Relaxed structures: Fm-3m CaO(100) on F-43m BN(100)

5 cells of CaO(100) on 8 of BN(100), with [031] along [001]; the film is strained by −4.7% and −4.7% in the plane and +2.6% along its normal. The learned potential PET-MAD placed the film on the substrate, for up to three pairs of terminations. DFT then relaxed up to 6 Å on each side of the interface, with the rest of the substrate held and the rest of the film rigid, and the same atoms of each slab alone.

The interface (64 B, 40 Ca, 64 N and 40 O atoms), relaxed in r2SCAN+rVV10:
208
Lattice="5.1061 5.1061 0 -5.1061 5.1061 0 0 0 46.08" pbc="T T F"
B -0.003 0.002 6.532
B -2.556 2.555 6.532
B 2.55 2.555 6.532
B -0.002 5.108 6.532
N -0.001 1.27 6.916
N -2.554 3.823 6.916
N -0.001 3.839 6.913
N 2.552 3.823 6.916
N -2.554 6.392 6.913
N -0.001 6.376 6.916
N 2.552 6.392 6.913
N -0.001 8.945 6.913
B -1.276 1.277 7.821
B 1.276 1.277 7.82
B -3.829 3.83 7.821
B -1.277 3.83 7.82
B 1.278 3.831 7.821
B 3.829 3.83 7.82
B -1.276 6.383 7.821
B 1.276 6.383 7.82
N -1.264 2.553 8.728
N 1.264 2.553 8.727
N -3.817 5.106 8.728
N -1.289 5.106 8.727
N 1.289 5.106 8.728
N 3.817 5.106 8.727
N -1.264 7.659 8.728
N 1.264 7.659 8.727
B 0 0 9.634
B -2.553 2.553 9.634
B 0.001 2.554 9.635
B 2.553 2.553 9.634
B -2.552 5.107 9.635
B 0 5.106 9.634
B 2.554 5.107 9.635
B 0.001 7.66 9.635
N 0 1.276 10.524
N -2.553 3.83 10.524
N 0 3.83 10.524
N 2.553 3.83 10.524
N -2.553 6.383 10.524
N 0 6.383 10.524
N 2.553 6.383 10.524
N 0 8.936 10.524
B -1.276 1.276 11.427
B 1.276 1.276 11.427
B -3.83 3.83 11.427
B -1.277 3.83 11.427
B 1.277 3.83 11.427
B 3.83 3.83 11.427
B -1.276 6.383 11.427
B 1.276 6.383 11.427
N -1.277 2.553 12.33
N 1.277 2.553 12.33
N -3.83 5.106 12.33
N -1.277 5.106 12.33
N 1.277 5.106 12.33
N 3.83 5.106 12.33
N -1.276 7.659 12.33
N 1.276 7.659 12.33
B 0 0 13.232
B -2.553 2.553 13.232
B 0 2.553 13.232
B 2.553 2.553 13.232
B -2.553 5.106 13.232
B 0 5.106 13.232
B 2.553 5.106 13.232
B 0 7.659 13.232
N 0 1.276 14.135
N -2.553 3.83 14.135
N 0 3.83 14.135
N 2.553 3.83 14.135
N -2.553 6.383 14.135
N 0 6.383 14.135
N 2.553 6.383 14.135
N 0 8.936 14.135
B -1.276 1.276 15.037
B 1.276 1.276 15.037
B -3.83 3.83 15.037
B -1.277 3.83 15.037
B 1.277 3.83 15.037
B 3.83 3.83 15.037
B -1.276 6.383 15.037
B 1.276 6.383 15.037
N -1.277 2.553 15.94
N 1.277 2.553 15.94
N -3.83 5.106 15.94
N -1.277 5.106 15.94
N 1.277 5.106 15.94
N 3.83 5.106 15.94
N -1.276 7.659 15.94
N 1.276 7.659 15.94
B 0.002 0.013 16.838
B -2.553 2.562 16.844
B -0.001 2.551 16.849
B -2.552 5.11 16.849
B 0 5.099 16.844
B 2.555 5.108 16.838
B -2.555 7.647 16.838
B -0.002 7.656 16.838
N 0.007 1.27 17.742
N -2.549 3.822 17.748
N -0.004 3.84 17.747
N 2.549 3.814 17.734
N -2.558 6.39 17.743
N 2.561 6.405 17.749
N 0.003 8.951 17.733
N -0.005 6.361 17.752
B 1.267 3.762 18.648
B 3.829 3.829 18.61
B -3.821 3.896 18.647
B 1.278 6.383 18.628
B -1.223 1.343 18.669
B -1.276 3.83 18.7
B -1.329 6.317 18.67
B -3.829 6.382 18.697
N 3.815 5.104 19.529
N -1.262 7.661 19.531
N 1.278 2.547 19.564
N -1.185 2.559 19.594
N -3.832 5.111 19.564
N -1.368 5.101 19.596
N 1.246 5.109 19.581
N 1.307 7.657 19.583
B 2.542 5.083 19.814
B 0.011 7.681 19.815
B 0.078 2.785 20.284
B -2.632 4.874 20.284
O 0.129 3.205 21.647
O -2.685 4.452 21.647
Ca -1.978 2.175 21.789
Ca -0.582 5.482 21.796
Ca 1.274 1.275 22.21
Ca 2.344 4.294 22.425
Ca 0.202 8.469 22.425
O 4.323 5.397 22.56
O 1.274 6.383 22.56
O -1.776 7.367 22.561
O 1.273 1.275 24.758
O 2.262 4.299 24.797
Ca 4.31 5.403 24.825
Ca 1.273 6.382 24.823
Ca -1.764 7.36 24.826
O 0.284 8.464 24.797
O -1.798 2.344 24.949
Ca 0.225 3.306 24.939
Ca -2.785 4.35 24.939
O -0.761 5.312 24.946
Ca 1.273 1.275 27.315
Ca -1.791 2.296 27.315
O 0.252 3.318 27.315
O -2.812 4.339 27.315
Ca 2.294 4.339 27.315
Ca -0.769 5.36 27.315
O 4.337 5.36 27.315
O 1.273 6.381 27.315
O -1.791 7.402 27.315
Ca 0.252 8.424 27.315
O 1.273 1.275 29.774
O -1.791 2.296 29.774
Ca 0.252 3.318 29.774
Ca -2.812 4.339 29.774
O 2.294 4.339 29.774
O -0.769 5.36 29.774
Ca 4.337 5.36 29.774
Ca 1.273 6.381 29.774
Ca -1.791 7.402 29.774
O 0.252 8.424 29.774
Ca 1.273 1.275 32.232
Ca -1.791 2.296 32.232
O 0.252 3.318 32.232
O -2.812 4.339 32.232
Ca 2.294 4.339 32.232
Ca -0.769 5.36 32.232
O 4.337 5.36 32.232
O 1.273 6.381 32.232
O -1.791 7.402 32.232
Ca 0.252 8.424 32.232
O 1.273 1.275 34.691
O -1.791 2.296 34.691
Ca 0.252 3.318 34.691
Ca -2.812 4.339 34.691
O 2.294 4.339 34.691
O -0.769 5.36 34.691
Ca 4.337 5.36 34.691
Ca 1.273 6.381 34.691
Ca -1.791 7.402 34.691
O 0.252 8.424 34.691
Ca 1.276 1.277 37.142
Ca -1.788 2.298 37.142
O 0.252 3.318 37.121
O -2.811 4.34 37.121
Ca 2.297 4.341 37.142
Ca -0.766 5.362 37.142
O 4.337 5.361 37.121
O 1.274 6.382 37.121
O -1.79 7.403 37.121
Ca 0.255 8.425 37.142
O 1.273 1.273 39.531
O -1.791 2.295 39.531
O 2.294 4.337 39.531
O -0.769 5.358 39.531
O 0.252 8.422 39.531
Ca 0.253 3.316 39.586
Ca -2.811 4.338 39.586
Ca 4.337 5.359 39.586
Ca 1.274 6.38 39.586
Ca -1.79 7.401 39.586

The strained slab of Fm-3m CaO(100) alone (40 Ca and 40 O atoms), relaxed in r2SCAN+rVV10:
80
Lattice="5.1061 5.1061 0 -5.1061 5.1061 0 0 0 30.24" pbc="T T F"
Ca 1.27 1.273 6.553
Ca -1.794 2.294 6.552
O 0.248 3.315 6.587
O -2.815 4.336 6.586
Ca 2.291 4.336 6.553
Ca -0.773 5.357 6.553
O 4.333 5.358 6.587
O 1.27 6.379 6.587
O -1.794 7.4 6.587
Ca 0.248 8.421 6.553
O 1.27 1.273 8.975
O -1.794 2.294 8.975
Ca 0.248 3.315 8.984
Ca -2.815 4.337 8.984
O 2.291 4.337 8.975
O -0.773 5.358 8.975
Ca 4.333 5.358 8.984
Ca 1.27 6.379 8.984
Ca -1.794 7.4 8.984
O 0.248 8.421 8.975
Ca 1.269 1.273 11.43
Ca -1.794 2.294 11.43
O 0.248 3.315 11.43
O -2.815 4.337 11.43
Ca 2.291 4.337 11.43
Ca -0.773 5.358 11.43
O 4.333 5.358 11.43
O 1.27 6.379 11.43
O -1.794 7.4 11.43
Ca 0.248 8.421 11.43
O 1.269 1.273 13.889
O -1.794 2.294 13.889
Ca 0.248 3.315 13.889
Ca -2.815 4.337 13.889
O 2.291 4.337 13.889
O -0.773 5.358 13.889
Ca 4.333 5.358 13.889
Ca 1.27 6.379 13.889
Ca -1.794 7.4 13.889
O 0.248 8.421 13.889
Ca 1.269 1.273 16.347
Ca -1.794 2.294 16.347
O 0.248 3.315 16.347
O -2.815 4.337 16.347
Ca 2.291 4.337 16.347
Ca -0.773 5.358 16.347
O 4.333 5.358 16.347
O 1.27 6.379 16.347
O -1.794 7.4 16.347
Ca 0.248 8.421 16.347
O 1.269 1.273 18.806
O -1.794 2.294 18.806
Ca 0.248 3.315 18.806
Ca -2.815 4.337 18.806
O 2.291 4.337 18.806
O -0.773 5.358 18.806
Ca 4.333 5.358 18.806
Ca 1.27 6.379 18.806
Ca -1.794 7.4 18.806
O 0.248 8.421 18.806
O 0.249 3.316 21.236
O -2.815 4.337 21.236
O 4.334 5.359 21.236
O 1.27 6.38 21.236
O -1.793 7.401 21.236
Ca 1.272 1.275 21.257
Ca -1.791 2.296 21.257
Ca 2.294 4.338 21.257
Ca -0.77 5.36 21.257
Ca 0.251 8.423 21.257
O 1.27 1.271 23.646
O -1.794 2.292 23.646
O 2.291 4.335 23.646
O -0.773 5.356 23.646
O 0.249 8.42 23.646
Ca 0.249 3.314 23.701
Ca -2.815 4.335 23.701
Ca 4.334 5.357 23.701
Ca 1.27 6.378 23.701
Ca -1.793 7.399 23.701
